Relaxed crystal structures

Ba2Mn2Bi2O (P63/mmc), relaxed in r2SCAN:
{"group": "P6_3/mmc", "cell": {"a": 4.812, "c": 20.179}, "sites": [["Ba", "2a", 0, 0, 0], ["Ba", "2b", 0, 0, 0.25], ["Mn", "4f", "1/3", "2/3", 0.1529], ["Bi", "4f", "1/3", "2/3", 0.6138], ["O", "2c", "1/3", "2/3", 0.25]]}

BiNi2InO6 (R3), relaxed in r2SCAN:
{"group": "R3", "cell": {"a": 5.31, "c": 14.077}, "sites": [["Bi", "3a", 0, 0, 0], ["Ni", "3a", 0, 0, 0.2067], ["Ni", "3a", 0, 0, 0.7054], ["In", "3a", 0, 0, 0.4947], ["O", "9b", 0.0449, 0.3549, 0.2758], ["O", "9b", 0.0502, 0.6934, 0.7745]]}

CaMn2Bi2 (P-3m1), relaxed in r2SCAN:
{"group": "P-3m1", "cell": {"a": 4.625, "c": 7.607}, "sites": [["Ca", "1a", 0, 0, 0], ["Mn", "2d", "1/3", "2/3", 0.3832], ["Bi", "2d", "1/3", "2/3", 0.7509]]}

Ti3BiTe (P21/m), relaxed in r2SCAN:
{"group": "P2_1/m", "cell": {"a": 7.188, "b": 3.746, "c": 8.124, "beta": 96.55}, "sites": [["Ti", "2e", 0.0169, 0.25, 0.3122], ["Ti", "2e", 0.1313, 0.25, 0.9334], ["Ti", "2e", 0.5763, 0.25, 0.1423], ["Bi", "2e", 0.7257, 0.25, 0.816], ["Te", "2e", 0.2582, 0.25, 0.6149]]}

Ti3BiTe (P4/nmm), relaxed in r2SCAN:
{"group": "P4/nmm", "origin": 2, "cell": {"a": 4.21, "c": 13.93}, "sites": [["Ti", "4f", 0.75, 0.25, 0.2473], ["Ti", "2c", 0.25, 0.25, 0.6135], ["Bi", "2c", 0.25, 0.25, 0.3982], ["Te", "2c", 0.25, 0.25, 0.1125]]}
